Relaxed structures from a DFT study of interstitial H near the interface of h-BN on monolayer MoS2

They can include metastable forms and reference structures, such as a clean host or a free molecule. Learned potentials proposed many of the starting structures, and made any amorphous part.

A periodic cell (B126HMo26N126S52, charge -1), relaxed in r2SCAN+rVV10:
331
Lattice="11.4384 0 0 0 19.8119 0 0 0 16.3476" pbc="T T T"
S 0.943 0.317 1.52
S 9.3 1.081 1.522
S 6.219 1.841 1.522
S 3.139 2.601 1.523
S 0.059 3.365 1.524
S 8.418 4.128 1.525
S 5.34 4.889 1.525
S 2.258 5.652 1.525
S 10.616 6.416 1.525
S 7.54 7.178 1.526
S 4.462 7.941 1.526
S 1.38 8.701 1.525
S 9.739 9.464 1.525
S 6.662 10.225 1.524
S 3.583 10.988 1.521
S 0.502 11.747 1.52
S 8.86 12.507 1.522
S 5.781 13.271 1.518
S 2.702 14.032 1.502
S 11.063 14.793 1.517
S 7.983 15.555 1.519
S 4.899 16.319 1.516
S 1.823 17.08 1.516
S 10.182 17.845 1.519
S 7.098 18.607 1.52
S 4.019 19.368 1.519
Mo 7.539 0.572 3.077
Mo 4.459 1.332 3.078
Mo 1.38 2.094 3.078
Mo 9.739 2.857 3.079
Mo 6.659 3.618 3.08
Mo 3.579 4.38 3.08
Mo 0.498 5.143 3.08
Mo 8.858 5.906 3.081
Mo 5.78 6.668 3.082
Mo 2.7 7.431 3.081
Mo 11.058 8.194 3.081
Mo 7.981 8.955 3.082
Mo 4.904 9.719 3.083
Mo 1.822 10.48 3.076
Mo 10.18 11.242 3.081
Mo 7.101 12.001 3.08
Mo 4.017 12.77 3.071
Mo 0.95 13.527 3.07
Mo 9.302 14.285 3.077
Mo 6.22 15.05 3.073
Mo 3.139 15.804 3.069
Mo 0.063 16.573 3.072
Mo 8.421 17.336 3.075
Mo 5.338 18.098 3.076
Mo 2.262 18.859 3.076
Mo 10.621 19.621 3.076
S 0.943 0.315 4.632
S 9.3 1.079 4.633
S 6.219 1.839 4.634
S 3.139 2.599 4.634
S 0.059 3.363 4.635
S 8.418 4.126 4.635
S 5.34 4.887 4.636
S 2.258 5.65 4.636
S 10.616 6.415 4.636
S 7.54 7.177 4.637
S 4.462 7.941 4.637
S 1.38 8.705 4.635
S 9.74 9.465 4.637
S 6.663 10.227 4.637
S 3.582 10.994 4.631
S 0.505 11.753 4.63
S 8.86 12.51 4.635
S 5.777 13.274 4.629
S 2.702 14.034 4.629
S 11.066 14.793 4.627
S 7.98 15.556 4.63
S 4.896 16.318 4.627
S 1.824 17.077 4.627
S 10.183 17.842 4.63
S 7.099 18.605 4.631
S 4.019 19.366 4.632
B 2.702 0.681 7.932
N 4.064 1.153 7.94
N 1.612 1.625 7.947
N 8.148 9.171 7.938
B 10.873 10.115 7.945
N 0.796 10.585 7.94
B 8.421 10.588 7.932
B 5.969 11.059 7.934
N 9.783 11.059 7.928
B 3.518 11.529 7.91
N 7.332 11.531 7.932
B 1.068 12.002 7.904
N 4.881 12.002 7.908
N 2.429 12.472 7.871
B 10.056 12.475 7.942
N 11.417 12.946 7.917
B 5.154 13.418 7.911
B 2.702 13.889 7.874
B 0.25 14.362 7.927
N 4.066 14.361 7.878
N 1.611 14.834 7.881
B 4.338 15.775 7.917
B 1.884 16.247 7.907
N 3.247 16.719 7.904
N 0.794 17.191 7.948
B 3.519 18.133 7.924
B 1.067 18.605 7.945
N 2.429 19.078 7.918
B 5.153 0.208 7.957
N 8.965 0.208 8.006
N 6.515 0.68 7.977
B 0.25 1.152 7.958
B 9.237 1.623 7.974
B 6.786 2.095 7.967
N 10.599 2.096 7.964
B 4.335 2.568 7.971
N 8.148 2.567 7.962
B 1.885 3.04 7.984
N 5.697 3.04 7.973
N 3.247 3.512 8.002
B 10.873 3.511 7.976
N 0.796 3.983 8.004
B 8.421 3.983 7.963
B 5.969 4.456 7.993
N 9.783 4.455 7.97
B 3.518 4.927 8.04
N 7.331 4.927 7.974
B 1.069 5.398 8.035
N 4.88 5.399 8.036
B 10.056 5.87 7.985
B 7.603 6.342 7.976
N 11.418 6.341 8.022
B 5.152 6.814 8.031
N 8.966 6.813 7.967
N 6.513 7.285 7.994
B 0.252 7.756 8.013
N 1.612 8.227 8.037
B 9.238 8.228 7.957
B 6.786 8.7 7.966
N 10.601 8.699 7.969
B 4.335 9.171 7.998
B 1.885 9.643 7.983
N 5.696 9.643 7.965
N 3.246 10.114 7.968
B 7.605 12.947 7.96
N 8.967 13.418 7.979
N 6.516 13.89 7.961
B 9.239 14.833 8.012
B 6.788 15.304 8
N 10.6 15.305 7.992
N 8.149 15.776 8.047
N 5.699 16.247 7.979
B 10.871 16.719 7.998
B 5.971 17.661 7.995
N 9.782 17.662 8.041
N 7.332 18.133 8.039
N 4.882 18.605 7.954
B 10.054 19.076 8.009
B 7.604 19.547 8.01
N 11.415 19.549 7.969
N 2.429 5.87 8.068
B 2.702 7.285 8.059
N 4.063 7.757 8.05
B 8.421 17.19 8.051
N 2.701 13.888 10.89
B 2.43 12.482 11.065
B 4.056 14.357 11.063
B 1.617 14.826 11.063
N 4.333 15.771 11.15
N 1.885 16.242 11.148
N 1.885 9.646 11.241
B 3.246 10.122 11.225
B 0.798 10.593 11.227
N 5.968 11.06 11.242
N 3.517 11.534 11.152
N 1.07 12.005 11.152
B 4.877 12.005 11.184
N 10.056 12.474 11.246
B 11.419 12.946 11.187
N 5.149 13.418 11.152
B 6.509 13.888 11.228
N 0.254 14.359 11.154
N 6.785 15.302 11.243
B 10.604 15.3 11.228
B 5.693 16.242 11.225
B 3.246 16.713 11.179
N 10.873 16.716 11.24
B 0.798 17.184 11.222
N 3.518 18.131 11.234
N 5.152 0.207 11.26
B 8.966 0.206 11.267
N 2.702 0.679 11.26
B 6.514 0.678 11.264
N 0.251 1.151 11.263
B 4.064 1.15 11.261
B 1.613 1.622 11.262
N 9.238 1.623 11.261
N 6.787 2.095 11.259
B 10.6 2.094 11.262
N 4.336 2.567 11.259
B 8.149 2.567 11.261
N 1.885 3.038 11.26
B 5.698 3.039 11.26
B 3.247 3.511 11.261
N 10.872 3.51 11.259
B 0.796 3.983 11.261
N 8.421 3.983 11.259
N 5.97 4.455 11.26
B 9.783 4.455 11.261
N 3.519 4.926 11.261
B 7.332 4.927 11.262
N 1.068 5.398 11.262
B 4.881 5.399 11.264
B 2.43 5.872 11.265
N 10.055 5.87 11.263
N 7.604 6.342 11.265
B 11.417 6.343 11.267
N 5.153 6.815 11.267
B 8.966 6.815 11.268
N 2.702 7.286 11.266
B 6.514 7.287 11.269
N 0.251 7.758 11.268
B 4.063 7.761 11.268
B 1.613 8.232 11.264
N 9.238 8.23 11.272
N 6.787 8.702 11.27
B 10.601 8.704 11.271
N 4.335 9.175 11.258
B 8.148 9.174 11.274
B 5.696 9.647 11.261
N 10.873 10.118 11.261
N 8.421 10.588 11.272
B 9.783 11.061 11.264
B 7.33 11.532 11.262
N 7.602 12.946 11.26
B 8.965 13.416 11.263
N 9.239 14.831 11.26
B 8.148 15.772 11.267
N 8.421 17.189 11.268
N 5.968 17.659 11.255
B 9.784 17.658 11.265
B 7.33 18.13 11.269
N 1.068 18.602 11.252
B 4.879 18.602 11.253
B 2.43 19.073 11.252
N 10.056 19.076 11.265
N 7.604 19.547 11.266
B 11.418 19.545 11.264
H 2.703 13.86 13.138
N 2.428 5.863 14.449
B 2.704 13.881 14.359
N 8.963 0.209 14.502
N 6.513 0.678 14.531
B 9.235 1.621 14.536
B 6.784 2.091 14.543
N 10.597 2.094 14.546
B 4.333 2.563 14.538
N 8.145 2.565 14.549
B 1.883 3.035 14.527
N 5.695 3.036 14.537
N 3.245 3.508 14.509
B 10.87 3.508 14.536
N 0.794 3.979 14.509
B 5.966 4.451 14.52
N 9.78 4.451 14.544
B 3.517 4.922 14.474
N 7.328 4.923 14.54
B 1.067 5.394 14.481
N 4.878 5.394 14.478
B 10.053 5.866 14.532
B 7.6 6.339 14.54
N 11.415 6.334 14.497
B 5.15 6.81 14.487
B 2.7 7.28 14.468
N 6.512 7.281 14.524
N 4.061 7.749 14.475
B 0.25 7.751 14.516
N 1.61 8.218 14.5
B 4.332 9.167 14.547
N 8.973 13.416 14.542
B 9.242 14.833 14.525
N 8.152 15.777 14.479
B 8.422 17.189 14.47
B 5.972 17.657 14.534
N 9.781 17.665 14.48
N 7.332 18.134 14.474
B 10.053 19.075 14.507
B 7.602 19.545 14.499
N 11.413 19.55 14.546
B 5.151 0.201 14.55
B 2.7 0.674 14.576
B 0.248 1.149 14.553
N 4.062 1.149 14.566
N 1.611 1.622 14.563
B 8.418 3.98 14.55
N 8.963 6.808 14.55
B 9.236 8.225 14.562
B 6.783 8.7 14.551
N 10.598 8.691 14.559
N 8.147 9.168 14.578
B 1.884 9.636 14.59
N 5.696 9.64 14.559
N 3.246 10.099 14.618
B 10.874 10.11 14.6
N 0.792 10.571 14.647
B 8.422 10.588 14.584
B 5.963 11.064 14.593
N 9.784 11.055 14.595
N 7.333 11.528 14.584
N 4.88 12 14.642
B 10.069 12.476 14.584
B 7.611 12.947 14.575
N 11.423 12.944 14.628
N 6.528 13.889 14.61
B 6.792 15.303 14.555
N 10.595 15.309 14.576
N 5.708 16.25 14.587
N 3.247 16.715 14.633
B 10.871 16.719 14.557
N 0.788 17.198 14.62
B 3.517 18.119 14.593
B 1.064 18.602 14.587
N 4.88 18.602 14.556
N 2.428 19.075 14.595
B 3.505 11.528 14.699
B 1.084 11.995 14.704
B 5.152 13.43 14.686
B 0.262 14.371 14.666
B 4.344 15.759 14.675
B 1.875 16.234 14.685
N 2.426 12.442 14.789
N 4.092 14.367 14.763
N 1.593 14.848 14.757

A periodic cell (B126HMo26N126S52, charge -1), relaxed in r2SCAN+rVV10:
331
Lattice="11.4384 0 0 0 19.8119 0 0 0 16.3476" pbc="T T T"
S 1.46 0.059 1.52
S 9.822 0.82 1.521
S 6.742 1.584 1.522
S 3.661 2.345 1.523
S 0.581 3.104 1.523
S 8.939 3.868 1.524
S 5.86 4.631 1.525
S 2.782 5.391 1.525
S 11.139 6.154 1.524
S 8.057 6.918 1.525
S 4.981 7.68 1.525
S 1.904 8.444 1.525
S 10.26 9.204 1.524
S 7.18 9.968 1.524
S 4.104 10.728 1.523
S 1.025 11.491 1.52
S 9.382 12.251 1.519
S 6.301 13.01 1.521
S 3.222 13.774 1.518
S 0.143 14.536 1.502
S 8.504 15.296 1.517
S 5.424 16.058 1.52
S 2.34 16.822 1.517
S 10.702 17.584 1.517
S 7.624 18.348 1.52
S 4.54 19.11 1.521
Mo 8.063 0.313 3.077
Mo 4.981 1.075 3.078
Mo 1.9 1.835 3.078
Mo 10.26 2.597 3.079
Mo 7.18 3.36 3.079
Mo 4.1 4.121 3.08
Mo 1.021 4.882 3.08
Mo 9.378 5.646 3.08
Mo 6.3 6.409 3.08
Mo 3.222 7.171 3.081
Mo 0.142 7.934 3.08
Mo 8.5 8.697 3.08
Mo 5.422 9.458 3.081
Mo 2.345 10.222 3.081
Mo 10.702 10.983 3.075
Mo 7.621 11.745 3.08
Mo 4.542 12.504 3.079
Mo 1.458 13.273 3.07
Mo 9.829 14.031 3.069
Mo 6.743 14.788 3.077
Mo 3.662 15.553 3.073
Mo 0.581 16.308 3.069
Mo 8.943 17.076 3.073
Mo 5.863 17.838 3.076
Mo 2.779 18.601 3.077
Mo 11.142 19.362 3.077
S 1.46 0.058 4.633
S 9.822 0.818 4.633
S 6.742 1.582 4.633
S 3.661 2.343 4.634
S 0.581 3.103 4.635
S 8.939 3.867 4.635
S 5.86 4.63 4.635
S 2.782 5.39 4.635
S 11.139 6.154 4.635
S 8.058 6.918 4.636
S 4.982 7.68 4.636
S 1.904 8.444 4.636
S 10.261 9.208 4.634
S 7.181 9.968 4.636
S 4.104 10.729 4.636
S 1.024 11.497 4.629
S 9.385 12.256 4.629
S 6.301 13.012 4.634
S 3.218 13.777 4.628
S 0.143 14.537 4.629
S 8.507 15.296 4.627
S 5.421 16.059 4.631
S 2.337 16.82 4.627
S 10.703 17.58 4.627
S 7.625 18.345 4.631
S 4.541 19.108 4.632
B 0.091 1.232 7.934
N 1.453 1.704 7.942
N 10.44 2.177 7.945
N 5.537 9.723 7.936
B 8.262 10.666 7.949
B 5.81 11.139 7.93
N 9.623 11.137 7.943
B 3.358 11.611 7.93
N 7.172 11.61 7.927
B 0.907 12.081 7.91
N 4.721 12.083 7.928
N 2.27 12.553 7.907
B 9.895 12.553 7.903
B 7.444 13.027 7.938
N 11.257 13.024 7.871
N 8.806 13.498 7.912
B 2.543 13.97 7.912
B 0.091 14.441 7.874
N 1.455 14.913 7.88
B 9.078 14.914 7.921
N 10.439 15.385 7.877
B 1.727 16.327 7.922
B 10.712 16.799 7.905
N 0.636 17.271 7.907
N 9.621 17.743 7.944
B 0.908 18.685 7.929
B 9.894 19.157 7.943
N 11.257 19.629 7.919
B 4.992 0.287 8.017
N 8.804 0.289 7.967
B 2.542 0.759 7.963
N 6.354 0.76 8.01
N 3.904 1.231 7.984
B 9.077 1.704 7.957
B 6.626 2.174 7.977
B 4.175 2.647 7.969
N 7.988 2.647 7.965
B 1.724 3.12 7.969
N 5.537 3.119 7.963
N 3.086 3.592 7.971
B 10.712 3.592 7.983
N 0.635 4.064 7.998
B 8.262 4.063 7.978
B 5.81 4.535 7.963
N 9.623 4.535 8.004
B 3.358 5.007 7.988
N 7.172 5.006 7.973
B 0.907 5.479 8.035
N 4.72 5.478 7.97
N 2.269 5.951 8.028
B 9.896 5.95 8.037
B 7.445 6.421 7.988
B 4.992 6.894 7.973
N 8.806 6.893 8.027
B 2.54 7.366 8.024
N 6.355 7.364 7.968
N 3.902 7.837 7.987
N 1.451 8.309 8.046
B 9.079 8.308 8.019
B 6.628 8.78 7.959
N 10.44 8.779 8.041
B 4.175 9.252 7.961
N 7.99 9.25 7.975
B 1.723 9.723 7.995
N 3.085 10.195 7.959
B 10.712 10.194 7.986
N 0.634 10.666 7.968
B 4.994 13.498 7.956
N 6.355 13.97 7.973
N 3.905 14.441 7.961
B 6.628 15.385 8.007
B 4.177 15.856 8.003
N 7.989 15.857 7.984
N 5.538 16.327 8.047
N 3.088 16.799 7.986
B 8.26 17.271 7.992
B 3.36 18.213 8.004
N 7.171 18.214 8.039
N 4.721 18.685 8.046
N 2.271 19.156 7.964
B 7.443 19.628 8.009
N 11.257 6.422 8.066
B 0.09 7.837 8.059
B 5.81 17.742 8.053
N 0.09 14.44 10.89
B 11.257 13.033 11.063
B 1.444 14.909 11.063
B 10.444 15.377 11.063
N 10.712 16.794 11.148
N 10.712 10.198 11.239
B 0.634 10.674 11.224
B 9.624 11.144 11.225
N 3.356 11.612 11.241
N 0.905 12.086 11.15
B 2.266 12.557 11.183
N 9.897 12.556 11.151
N 7.444 13.026 11.245
B 8.807 13.498 11.186
N 2.537 13.97 11.152
B 3.898 14.439 11.228
N 9.081 14.911 11.153
N 4.174 15.854 11.243
B 7.992 15.852 11.228
N 1.722 16.323 11.15
B 3.082 16.793 11.226
B 0.634 17.265 11.18
N 8.262 17.268 11.24
B 9.624 17.735 11.223
N 0.906 18.682 11.235
N 4.992 0.287 11.267
B 8.806 0.285 11.266
N 2.541 0.759 11.262
B 6.354 0.758 11.268
N 0.09 1.23 11.261
B 3.903 1.23 11.265
B 1.452 1.702 11.262
N 9.078 1.702 11.264
N 6.627 2.175 11.262
B 10.44 2.174 11.264
N 4.175 2.647 11.26
B 7.989 2.646 11.264
N 1.724 3.118 11.26
B 5.537 3.118 11.261
B 3.086 3.59 11.261
N 10.712 3.59 11.261
B 0.635 4.062 11.261
N 8.261 4.062 11.26
N 5.81 4.534 11.259
B 9.623 4.534 11.262
N 3.359 5.006 11.26
B 7.171 5.006 11.261
N 0.907 5.478 11.261
B 4.72 5.479 11.262
N 9.895 5.95 11.262
B 2.269 5.951 11.264
N 7.443 6.422 11.263
B 11.257 6.423 11.265
N 4.993 6.894 11.264
B 8.806 6.895 11.266
N 2.541 7.366 11.266
B 6.354 7.367 11.267
N 0.09 7.838 11.265
B 3.903 7.839 11.268
B 1.451 8.312 11.267
N 9.078 8.31 11.266
N 6.627 8.781 11.27
B 10.44 8.784 11.263
N 4.175 9.253 11.268
B 7.989 9.255 11.27
N 1.723 9.727 11.256
B 5.537 9.726 11.272
B 3.085 10.199 11.259
N 8.262 10.669 11.259
N 5.809 11.14 11.27
B 7.172 11.613 11.263
B 4.718 12.084 11.261
N 4.99 13.497 11.259
B 6.354 13.968 11.262
N 6.628 15.382 11.26
B 5.536 16.324 11.267
N 5.809 17.74 11.269
N 3.357 18.211 11.256
B 7.172 18.21 11.266
B 4.719 18.681 11.27
B 2.268 19.153 11.255
N 9.895 19.154 11.254
N 7.444 19.627 11.267
B 11.257 19.625 11.253
H 0.079 14.417 13.138
N 11.253 6.415 14.449
B 0.089 14.434 14.358
B 4.989 0.285 14.495
B 2.537 0.753 14.545
N 6.349 0.76 14.502
N 3.899 1.229 14.526
B 6.622 2.172 14.536
B 4.17 2.643 14.542
N 7.983 2.646 14.547
B 1.72 3.115 14.541
N 5.532 3.117 14.549
N 3.081 3.588 14.541
B 10.708 3.587 14.53
N 0.631 4.059 14.513
B 8.257 4.06 14.535
N 9.619 4.531 14.509
B 3.353 5.003 14.525
N 7.167 5.002 14.541
B 0.903 5.474 14.478
N 4.715 5.475 14.544
N 2.265 5.945 14.485
B 9.891 5.945 14.478
B 7.44 6.418 14.527
B 4.987 6.891 14.542
N 8.802 6.886 14.489
B 2.536 7.362 14.492
N 6.35 7.359 14.546
B 0.086 7.832 14.466
N 3.898 7.833 14.528
N 1.448 8.301 14.477
B 9.075 8.303 14.507
N 10.435 8.77 14.492
N 7.985 9.243 14.549
B 1.719 9.719 14.547
N 6.359 13.968 14.547
B 6.629 15.385 14.532
N 5.539 16.329 14.48
B 5.808 17.741 14.47
B 3.358 18.209 14.526
N 7.167 18.217 14.487
N 4.719 18.686 14.468
N 2.267 19.154 14.547
B 7.439 19.627 14.511
N 8.799 0.29 14.552
B 0.086 1.225 14.577
N 1.448 1.701 14.565
B 9.073 1.701 14.556
N 10.435 2.174 14.567
B 5.804 4.531 14.551
B 6.623 8.777 14.557
B 4.17 9.252 14.553
N 5.534 9.719 14.576
N 3.082 10.191 14.56
B 10.709 10.188 14.583
N 0.632 10.65 14.614
B 8.26 10.662 14.593
B 5.809 11.14 14.583
N 9.617 11.122 14.64
B 3.349 11.616 14.592
N 7.171 11.607 14.592
N 4.72 12.08 14.585
N 2.266 12.552 14.638
B 7.455 13.028 14.586
B 4.997 13.499 14.576
N 8.809 13.495 14.633
N 3.914 14.441 14.607
B 4.178 15.855 14.551
N 7.981 15.861 14.587
N 3.094 16.802 14.578
N 0.633 17.266 14.631
B 8.257 17.271 14.567
N 9.613 17.749 14.629
B 0.903 18.671 14.589
B 9.889 19.154 14.593
N 11.253 19.627 14.596
B 0.892 12.08 14.695
B 9.909 12.546 14.702
B 2.539 13.981 14.681
B 9.087 14.923 14.675
B 1.73 16.311 14.668
B 10.7 16.785 14.691
N 11.251 12.994 14.785
N 1.479 14.919 14.757
N 10.419 15.4 14.766

A periodic cell (B126HMo26N126S52, charge -1), relaxed in r2SCAN+rVV10:
331
Lattice="11.4384 0 0 0 19.8119 0 0 0 16.3476" pbc="T T T"
S 1.777 0.665 1.525
S 10.137 1.425 1.525
S 7.055 2.19 1.526
S 3.977 2.952 1.526
S 0.899 3.713 1.526
S 9.255 4.476 1.525
S 6.174 5.24 1.525
S 3.099 6.002 1.524
S 0.019 6.765 1.524
S 8.375 7.526 1.524
S 5.296 8.287 1.523
S 2.218 9.051 1.523
S 10.577 9.813 1.523
S 7.498 10.573 1.522
S 4.417 11.336 1.522
S 1.337 12.101 1.522
S 9.699 12.862 1.52
S 6.621 13.625 1.521
S 3.536 14.388 1.521
S 0.457 15.151 1.515
S 8.823 15.912 1.515
S 5.741 16.673 1.522
S 2.657 17.436 1.52
S 11.017 18.192 1.516
S 7.94 18.956 1.522
S 4.859 19.718 1.525
Mo 0.017 0.155 3.082
Mo 8.377 0.92 3.081
Mo 5.297 1.683 3.081
Mo 2.218 2.444 3.082
Mo 10.576 3.206 3.082
Mo 7.495 3.97 3.081
Mo 4.416 4.732 3.081
Mo 1.339 5.494 3.081
Mo 9.696 6.256 3.08
Mo 6.615 7.018 3.08
Mo 3.538 7.78 3.079
Mo 0.459 8.543 3.079
Mo 8.817 9.304 3.078
Mo 5.737 10.065 3.078
Mo 2.658 10.829 3.078
Mo 11.017 11.592 3.077
Mo 7.939 12.353 3.076
Mo 4.858 13.115 3.077
Mo 1.776 13.88 3.079
Mo 10.139 14.643 3.073
Mo 7.062 15.403 3.079
Mo 3.978 16.165 3.078
Mo 0.896 16.926 3.074
Mo 9.262 17.685 3.075
Mo 6.181 18.448 3.079
Mo 3.098 19.21 3.08
S 1.778 0.664 4.636
S 10.136 1.425 4.637
S 7.055 2.19 4.636
S 3.978 2.952 4.637
S 0.899 3.714 4.637
S 9.254 4.478 4.636
S 6.175 5.241 4.636
S 3.099 6.003 4.636
S 0.019 6.766 4.635
S 8.376 7.528 4.635
S 5.297 8.288 4.635
S 2.218 9.052 4.634
S 10.577 9.815 4.633
S 7.498 10.574 4.633
S 4.417 11.336 4.633
S 1.336 12.101 4.632
S 9.699 12.863 4.63
S 6.621 13.623 4.632
S 3.537 14.387 4.633
S 0.456 15.151 4.631
S 8.823 15.91 4.631
S 5.741 16.672 4.633
S 2.656 17.433 4.632
S 11.017 18.19 4.634
S 7.941 18.953 4.633
S 4.859 19.717 4.635
N 9.525 17.551 7.848
B 4.896 0.096 7.947
N 8.71 0.098 7.931
N 6.258 0.568 7.947
B 4.896 6.7 7.947
N 6.258 7.171 7.95
N 3.806 7.644 7.944
N 9.526 10.946 7.944
B 9.798 12.362 7.933
N 11.161 12.832 7.92
N 8.708 13.305 7.947
B 11.433 14.248 7.901
N 1.357 14.719 7.935
B 8.981 14.72 7.912
N 10.343 15.19 7.859
N 7.891 15.663 7.937
B 1.629 16.134 7.917
B 10.616 16.606 7.854
N 0.541 17.078 7.854
B 8.164 17.078 7.902
B 3.263 18.02 7.946
N 7.074 18.021 7.929
B 0.812 18.493 7.889
N 2.174 18.965 7.92
B 9.799 18.965 7.891
B 7.348 19.436 7.933
N 11.161 19.438 7.904
B 2.445 0.568 7.951
N 3.807 1.04 7.953
B 11.433 1.04 7.975
N 1.356 1.512 7.988
B 8.983 1.511 7.99
B 6.532 1.983 7.972
N 10.344 1.983 8.024
B 4.079 2.455 7.968
N 7.893 2.455 8.008
B 1.627 2.927 8.018
N 5.441 2.927 7.968
N 2.989 3.399 7.993
B 8.165 3.869 8.029
B 5.714 4.341 7.973
B 3.261 4.813 7.984
N 7.076 4.812 7.999
B 0.81 5.284 8.04
N 4.623 5.285 7.957
N 2.171 5.756 8
B 9.798 5.755 8.045
B 7.348 6.227 7.987
N 11.159 6.228 8.043
N 8.709 6.699 8.01
B 2.444 7.171 7.972
B 11.432 7.642 7.998
N 1.355 8.115 7.975
B 8.981 8.114 7.981
B 6.53 8.588 7.957
N 10.343 8.586 7.976
B 4.079 9.06 7.96
N 7.892 9.059 7.962
B 1.628 9.531 7.964
N 5.441 9.532 7.967
N 2.99 10.003 7.974
B 10.615 10.002 7.952
N 0.539 10.474 7.951
B 8.164 10.475 7.965
B 5.713 10.948 8.004
B 3.263 11.419 8.006
N 7.075 11.419 7.997
B 0.812 11.89 7.953
N 4.625 11.89 8.038
N 2.174 12.361 7.995
B 7.347 12.835 7.999
B 2.446 13.777 7.998
N 6.258 13.777 8.042
N 3.807 14.248 8.047
B 6.53 15.192 8.005
B 4.08 15.663 8.017
N 5.441 16.134 8.016
N 2.991 16.605 7.965
B 5.713 17.549 7.968
N 4.624 18.493 7.956
B 10.616 3.397 8.058
N 0.538 3.87 8.06
N 9.526 4.341 8.067
B 4.897 13.306 8.052
N 10.615 16.608 10.88
N 11.43 14.253 11.142
N 8.983 14.724 11.144
B 10.343 15.201 11.054
N 1.624 16.137 11.146
B 0.53 17.076 11.056
N 8.167 17.079 11.147
B 9.531 17.545 11.057
N 0.809 18.491 11.145
N 9.798 18.962 11.144
B 8.711 0.091 11.222
N 11.432 1.038 11.238
N 9.798 12.365 11.232
B 11.159 12.841 11.216
B 8.71 13.312 11.219
N 2.442 13.78 11.237
B 1.352 14.724 11.178
N 6.531 15.194 11.242
B 7.894 15.666 11.181
B 2.984 16.607 11.225
N 3.26 18.022 11.242
B 7.078 18.02 11.225
B 2.168 18.961 11.224
N 7.348 19.436 11.24
B 11.159 19.433 11.177
N 4.896 0.096 11.273
N 2.443 0.566 11.259
B 6.258 0.566 11.268
B 3.805 1.037 11.274
B 1.354 1.509 11.258
N 8.981 1.509 11.256
N 6.53 1.983 11.271
B 10.343 1.981 11.256
N 4.078 2.454 11.273
B 7.893 2.452 11.269
N 1.628 2.926 11.266
B 5.44 2.925 11.273
B 2.989 3.398 11.27
N 10.615 3.398 11.264
B 0.538 3.87 11.266
N 8.164 3.87 11.267
N 5.713 4.342 11.267
B 9.526 4.342 11.267
N 3.262 4.814 11.264
B 7.075 4.813 11.267
N 0.811 5.287 11.262
B 4.624 5.286 11.265
B 2.172 5.758 11.264
N 9.798 5.758 11.262
N 7.347 6.23 11.262
B 11.16 6.231 11.263
N 4.896 6.702 11.261
B 8.709 6.702 11.263
N 2.445 7.175 11.261
B 6.258 7.174 11.263
B 3.807 7.647 11.263
N 11.432 7.647 11.262
B 1.355 8.119 11.264
N 8.981 8.118 11.262
N 6.53 8.59 11.262
B 10.343 8.591 11.264
N 4.079 9.062 11.263
B 7.892 9.063 11.264
N 1.627 9.534 11.264
B 5.441 9.535 11.266
B 2.989 10.007 11.266
N 10.615 10.006 11.262
B 0.538 10.48 11.263
N 8.164 10.477 11.263
N 5.713 10.949 11.267
B 9.526 10.952 11.258
N 3.261 11.421 11.265
B 7.076 11.423 11.266
N 0.809 11.894 11.251
B 4.623 11.894 11.269
B 2.171 12.367 11.255
N 7.348 12.837 11.255
N 4.895 13.308 11.266
B 6.258 13.781 11.26
B 3.804 14.252 11.258
N 4.076 15.666 11.257
B 5.44 16.136 11.26
N 5.714 17.551 11.259
B 4.623 18.492 11.267
H 10.603 16.641 13.133
B 10.611 16.619 14.353
N 1.35 1.518 14.536
N 10.338 1.989 14.502
N 7.887 2.466 14.519
B 1.62 2.928 14.502
N 2.982 3.406 14.527
B 10.61 3.399 14.461
N 0.532 3.875 14.456
B 8.159 3.876 14.49
B 5.707 4.349 14.545
N 9.521 4.346 14.45
B 3.254 4.818 14.536
N 7.069 4.82 14.518
B 0.804 5.287 14.477
N 2.165 5.762 14.517
B 9.792 5.759 14.471
B 7.341 6.234 14.529
N 11.153 6.232 14.472
N 8.703 6.703 14.505
B 2.437 7.176 14.544
B 11.426 7.646 14.517
N 1.349 8.119 14.54
B 8.975 8.119 14.534
N 10.337 8.588 14.539
B 1.622 9.536 14.55
N 5.434 9.537 14.546
N 2.984 10.009 14.538
B 5.707 10.955 14.508
B 3.256 11.43 14.504
N 7.068 11.421 14.519
N 4.62 11.897 14.47
N 2.168 12.368 14.515
B 7.344 12.841 14.531
B 4.894 13.318 14.456
B 2.435 13.793 14.516
N 6.256 13.784 14.47
N 3.804 14.257 14.462
B 6.54 15.204 14.514
B 4.081 15.674 14.514
N 5.443 16.144 14.505
B 4.893 0.105 14.586
B 2.441 0.573 14.59
N 6.252 0.582 14.59
B 11.425 1.033 14.555
N 3.803 1.052 14.575
B 8.976 1.517 14.556
B 6.526 1.992 14.556
B 4.073 2.462 14.554
N 5.435 2.937 14.552
N 4.616 5.292 14.561
B 4.889 6.706 14.57
N 6.251 7.177 14.566
N 3.799 7.65 14.573
B 6.523 8.594 14.558
B 4.072 9.067 14.554
N 7.885 9.062 14.553
B 10.609 10.006 14.567
N 0.534 10.475 14.566
B 8.158 10.48 14.554
N 9.519 10.945 14.58
B 0.806 11.896 14.576
B 9.793 12.365 14.619
N 11.156 12.827 14.643
N 8.7 13.301 14.616
N 1.352 14.727 14.592
N 7.893 15.672 14.596
N 2.999 16.614 14.602
B 5.713 17.559 14.576
B 3.262 18.029 14.614
N 4.623 18.504 14.58
B 7.343 19.446 14.638
N 11.156 19.442 14.642
N 8.7 0.115 14.654
B 11.415 14.258 14.675
B 8.993 14.724 14.666
B 1.623 16.155 14.665
B 8.172 17.097 14.691
N 7.065 18.035 14.651
B 0.814 18.484 14.702
N 2.178 18.978 14.656
B 9.785 18.961 14.71
N 10.335 15.171 14.752
N 0.563 17.092 14.77
N 9.503 17.575 14.79
